Relaxed structures from a DFT study of these cases:
- O in place of one Si atom 0.4 Å below the Sc-terminated ScSi(010) surface; axes c < a < b
- O in place of one Si atom 2.1 Å below the Sc-terminated ScSi(010) surface; axes c < a < b
- O in place of one Si atom 5.4 Å below the Sc-terminated ScSi(010) surface; axes c < a < b

They can include metastable forms, forms that only their symmetry keeps from distorting, and reference structures, such as a clean host or a free molecule. Many lattices were held, and may come from another functional. Learned potentials proposed many of the starting structures, and made any amorphous part.

A slab (1 O, 24 Sc and 23 Si atoms), relaxed in rev-vdW-DF2 with the first 16 atoms held:
48
Lattice="7.9506 0 0 -3.9753 7.3165 0 0 0 26.1" pbc="T T F"
Sc 1.988 2.744 5.5
Sc 5.963 2.744 5.5
Sc -1.988 6.402 5.5
Sc 1.988 6.402 5.5
Si 0 0.915 6.062
Si 3.975 0.915 6.062
Si 0 4.573 6.062
Si 3.975 4.573 6.062
Si 0 2.744 7.682
Si 3.975 2.744 7.682
Si 0 6.402 7.682
Si 3.975 6.402 7.682
Sc 1.988 0.915 8.244
Sc 5.963 0.915 8.244
Sc -1.988 4.573 8.244
Sc 1.988 4.573 8.244
Sc -0.003 2.742 10.433
Sc 3.973 2.744 10.433
Sc -0.003 6.401 10.429
Sc 3.973 6.401 10.43
Si 1.985 0.917 10.995
Si 5.961 0.915 10.998
Si -1.991 4.569 10.995
Si 1.986 4.571 10.997
Si 1.985 2.744 12.613
Si 5.96 2.743 12.613
Si -1.994 6.401 12.596
Si 1.988 6.401 12.604
Sc -0.003 0.918 13.199
Sc 3.971 0.906 13.174
Sc -0.004 4.58 13.174
Sc 3.972 4.568 13.2
Sc -2.004 6.401 15.334
Sc 1.976 2.727 15.374
Sc 5.951 2.759 15.374
Sc 1.992 6.402 15.355
Si 3.968 0.912 15.916
Si -0.007 4.574 15.916
Si -0.015 0.875 15.989
Si 3.96 4.612 15.989
Si 0.091 6.402 17.522
Si 3.957 2.704 17.589
Si -0.018 2.782 17.59
Sc 5.991 0.942 17.973
Sc 2.016 4.544 17.973
Sc 1.854 0.682 18.124
Sc -2.121 4.803 18.124
O -2.865 6.401 18.942

A slab (1 O, 24 Sc and 23 Si atoms), relaxed in rev-vdW-DF2 with the first 16 atoms held:
48
Lattice="7.9506 0 0 -3.9753 7.3165 0 0 0 26.1" pbc="T T F"
Sc 1.988 2.744 5.5
Sc 5.963 2.744 5.5
Sc -1.988 6.402 5.5
Sc 1.988 6.402 5.5
Si 0 0.915 6.062
Si 3.975 0.915 6.062
Si 0 4.573 6.062
Si 3.975 4.573 6.062
Si 0 2.744 7.682
Si 3.975 2.744 7.682
Si 0 6.402 7.682
Si 3.975 6.402 7.682
Sc 1.988 0.915 8.244
Sc 5.963 0.915 8.244
Sc -1.988 4.573 8.244
Sc 1.988 4.573 8.244
Sc -0.002 2.739 10.433
Sc 3.974 2.739 10.433
Sc -0.002 6.395 10.428
Sc 3.974 6.396 10.431
Si 1.991 0.911 10.995
Si 5.956 0.912 10.995
Si -1.993 4.567 10.997
Si 1.989 4.567 10.997
Si 1.993 2.74 12.611
Si 5.954 2.74 12.612
Si -1.992 6.395 12.604
Si 1.988 6.395 12.604
Sc -0.002 0.916 13.16
Sc 3.973 0.897 13.204
Sc -0.002 4.579 13.159
Sc 3.973 4.566 13.221
Sc 2.01 2.714 15.369
Sc 5.935 2.714 15.369
Sc -1.999 6.384 15.358
Sc 1.994 6.384 15.357
Si -0.003 0.867 15.869
Si -0.003 4.576 15.877
Si 3.973 0.867 15.978
Si 3.972 4.596 16.056
Si -0.002 2.803 17.453
Si 3.972 2.644 17.64
Si -0.002 6.362 17.607
Sc -1.991 4.5 17.994
Sc 1.986 4.5 17.994
Sc 1.602 0.7 18.129
Sc 6.341 0.701 18.129
O -0.004 0.02 19.007

A slab (1 O, 24 Sc and 23 Si atoms), relaxed in rev-vdW-DF2 with the first 16 atoms held:
48
Lattice="7.9506 0 0 -3.9753 7.3165 0 0 0 26.1" pbc="T T F"
Sc 1.988 2.744 5.5
Sc 5.963 2.744 5.5
Sc -1.988 6.402 5.5
Sc 1.988 6.402 5.5
Si 0 0.915 6.062
Si 3.975 0.915 6.062
Si 0 4.573 6.062
Si 3.975 4.573 6.062
Si 0 2.744 7.682
Si 3.975 2.744 7.682
Si 0 6.402 7.682
Si 3.975 6.402 7.682
Sc 1.988 0.915 8.244
Sc 5.963 0.915 8.244
Sc -1.988 4.573 8.244
Sc 1.988 4.573 8.244
Sc 0 2.737 10.436
Sc 3.973 2.74 10.437
Sc -0.001 6.403 10.429
Sc 3.973 6.401 10.428
Si 1.985 0.916 10.993
Si 5.965 0.916 11.004
Si -1.986 4.561 10.996
Si 1.98 4.569 10.992
Si 1.977 2.739 12.615
Si 5.969 2.736 12.631
Si -1.992 6.403 12.577
Si 1.987 6.403 12.595
Sc 0 0.909 13.23
Sc 3.978 0.914 13.196
Sc -0.011 4.574 13.199
Sc 3.973 4.563 13.155
Sc 1.941 6.404 15.32
Sc -1.957 6.452 15.292
Sc 1.973 2.778 15.365
Sc 5.978 2.754 15.418
Si 3.943 4.641 15.863
Si 4.005 0.959 15.971
Si -0.052 4.588 15.96
Si 0.052 0.796 16.124
Si -0.091 2.743 17.582
Si 4.091 2.919 17.581
Si -0.219 6.424 17.567
Sc 2.096 1.208 18.034
Sc 1.929 4.66 18.037
Sc 6.086 0.614 18.123
Sc 4.735 5.769 18.133
O 2.97 6.21 18.9

A slab (1 O, 24 Sc and 23 Si atoms), relaxed in rev-vdW-DF2 with the first 16 atoms held:
48
Lattice="7.9506 0 0 -3.9753 7.3165 0 0 0 26.1" pbc="T T F"
Sc 1.988 2.744 5.5
Sc 5.963 2.744 5.5
Sc -1.988 6.402 5.5
Sc 1.988 6.402 5.5
Si 0 0.915 6.062
Si 3.975 0.915 6.062
Si 0 4.573 6.062
Si 3.975 4.573 6.062
Si 0 2.744 7.682
Si 3.975 2.744 7.682
Si 0 6.402 7.682
Si 3.975 6.402 7.682
Sc 1.988 0.915 8.244
Sc 5.963 0.915 8.244
Sc -1.988 4.573 8.244
Sc 1.988 4.573 8.244
Sc 0 2.747 10.434
Sc 3.973 2.738 10.421
Sc 0 6.401 10.434
Sc 3.973 6.409 10.421
Si 1.985 0.921 11.001
Si 5.96 0.909 11.001
Si -1.989 4.574 10.977
Si 1.985 4.574 10.991
Si 1.996 2.744 12.63
Si 5.962 2.745 12.588
Si -1.989 6.403 12.588
Si 1.996 6.403 12.63
Sc -0.006 0.944 13.196
Sc 3.969 0.886 13.196
Sc 0.013 4.574 13.174
Sc 3.998 4.573 13.158
O 4.448 4.574 15.083
Sc 1.977 2.764 15.409
Sc 5.709 2.899 15.357
Sc -2.241 6.245 15.357
Sc 1.978 6.38 15.409
Si -0.116 0.949 15.938
Si 3.859 0.879 15.939
Si -0.061 4.572 15.953
Si -0.114 2.759 17.605
Si -0.114 6.385 17.606
Si 3.835 2.727 17.665
Si 3.836 6.418 17.665
Sc 1.865 0.895 18.026
Sc 5.84 0.934 18.026
Sc -2.129 4.573 18.03
Sc 1.882 4.573 18.067

A slab (1 O, 24 Sc and 23 Si atoms), relaxed in rev-vdW-DF2 with the first 16 atoms held:
48
Lattice="7.9506 0 0 -3.9753 7.3165 0 0 0 26.1" pbc="T T F"
Sc 1.988 2.744 5.5
Sc 5.963 2.744 5.5
Sc -1.988 6.402 5.5
Sc 1.988 6.402 5.5
Si 0 0.915 6.062
Si 3.975 0.915 6.062
Si 0 4.573 6.062
Si 3.975 4.573 6.062
Si 0 2.744 7.682
Si 3.975 2.744 7.682
Si 0 6.402 7.682
Si 3.975 6.402 7.682
Sc 1.988 0.915 8.244
Sc 5.963 0.915 8.244
Sc -1.988 4.573 8.244
Sc 1.988 4.573 8.244
Sc -0.001 2.746 10.441
Sc 3.974 2.735 10.421
Sc -0.001 6.4 10.44
Sc 3.974 6.412 10.419
Si 1.986 0.915 11.013
Si 5.962 0.915 11.013
Si -1.985 4.574 10.972
Si 1.983 4.574 10.973
Si 1.991 2.745 12.618
Si 5.958 2.746 12.618
Si -1.992 6.399 12.613
Si 1.99 6.399 12.615
Sc 3.975 4.564 13.104
Sc -0.001 0.949 13.196
Sc 3.974 0.892 13.197
Sc -0.001 4.575 13.182
O 3.985 4.705 15.085
Sc 2.176 2.88 15.392
Sc 5.758 2.892 15.39
Sc -2.274 6.195 15.385
Sc 2.269 6.193 15.386
Si 3.972 0.85 15.936
Si -0.006 0.975 15.941
Si -0.003 4.58 15.944
Si -0.004 2.758 17.59
Si -0.003 6.383 17.597
Si 3.971 2.738 17.666
Si 3.971 6.431 17.763
Sc 1.99 0.913 18.011
Sc 5.952 0.913 18.011
Sc -1.987 4.572 18.093
Sc 1.979 4.57 18.092

A slab (1 O, 24 Sc and 23 Si atoms), relaxed in rev-vdW-DF2 with the first 16 atoms held:
48
Lattice="7.9506 0 0 -3.9753 7.3165 0 0 0 26.1" pbc="T T F"
Sc 1.988 2.744 5.5
Sc 5.963 2.744 5.5
Sc -1.988 6.402 5.5
Sc 1.988 6.402 5.5
Si 0 0.915 6.062
Si 3.975 0.915 6.062
Si 0 4.573 6.062
Si 3.975 4.573 6.062
Si 0 2.744 7.682
Si 3.975 2.744 7.682
Si 0 6.402 7.682
Si 3.975 6.402 7.682
Sc 1.988 0.915 8.244
Sc 5.963 0.915 8.244
Sc -1.988 4.573 8.244
Sc 1.988 4.573 8.244
Sc 0.013 2.744 10.416
Sc 3.95 2.744 10.423
Sc -0.003 6.423 10.445
Sc 3.972 6.382 10.444
Si 1.959 0.917 11.003
Si 5.967 0.933 11.009
Si -1.984 4.555 11.008
Si 1.959 4.57 11.003
Si 6.049 2.744 12.618
Si -1.96 6.369 12.624
Si 2.017 6.436 12.624
Sc 0.121 0.932 13.174
Sc 3.867 1.073 13.215
Sc 3.867 4.414 13.214
Sc 0.12 4.557 13.174
O 2.655 2.744 13.515
Sc 2.165 2.745 15.436
Sc 6.119 2.745 15.404
Sc -1.849 6.376 15.396
Sc 2.126 6.43 15.396
Si 0.158 0.914 15.944
Si 0.158 4.576 15.945
Si 4.123 0.914 15.986
Si 4.123 4.576 15.986
Si 0.144 6.4 17.635
Si 4.119 6.407 17.635
Si 0.147 2.744 17.666
Si 4.118 2.745 17.673
Sc 2.128 0.905 18.049
Sc 6.112 0.921 18.029
Sc -1.838 4.568 18.029
Sc 2.128 4.585 18.049

A slab (1 O, 24 Sc and 23 Si atoms), relaxed in rev-vdW-DF2 with the first 16 atoms held:
48
Lattice="7.9506 0 0 -3.9753 7.3165 0 0 0 26.1" pbc="T T F"
Sc 1.988 2.744 5.5
Sc 5.963 2.744 5.5
Sc -1.988 6.402 5.5
Sc 1.988 6.402 5.5
Si 0 0.915 6.062
Si 3.975 0.915 6.062
Si 0 4.573 6.062
Si 3.975 4.573 6.062
Si 0 2.744 7.682
Si 3.975 2.744 7.682
Si 0 6.402 7.682
Si 3.975 6.402 7.682
Sc 1.988 0.915 8.244
Sc 5.963 0.915 8.244
Sc -1.988 4.573 8.244
Sc 1.988 4.573 8.244
Sc -0.003 2.745 10.407
Sc 3.975 2.743 10.408
Sc -0.007 6.398 10.462
Sc 3.978 6.401 10.462
Si 1.987 0.925 11.007
Si 5.962 0.929 11.03
Si -1.992 4.552 11.023
Si 1.987 4.579 10.968
Si 5.957 2.749 12.64
Si -1.995 6.334 12.636
Si 1.986 6.463 12.638
Sc 0.215 1.076 13.217
Sc 3.769 1.051 13.213
Sc 0.276 4.365 13.227
Sc 3.682 4.359 13.225
O 1.949 2.864 13.545
Sc 5.95 2.744 15.415
Sc -2.001 6.379 15.41
Sc 1.975 6.438 15.414
Sc 1.973 2.733 15.528
Si -0.008 0.919 15.977
Si 3.957 0.918 15.977
Si -0.01 4.57 15.986
Si 3.958 4.57 15.983
Si -0.013 6.404 17.641
Si 3.963 6.404 17.64
Si -0.014 2.744 17.716
Si 3.963 2.744 17.716
Sc 5.95 0.92 18.042
Sc -2.001 4.57 18.042
Sc 1.975 0.901 18.081
Sc 1.975 4.591 18.081
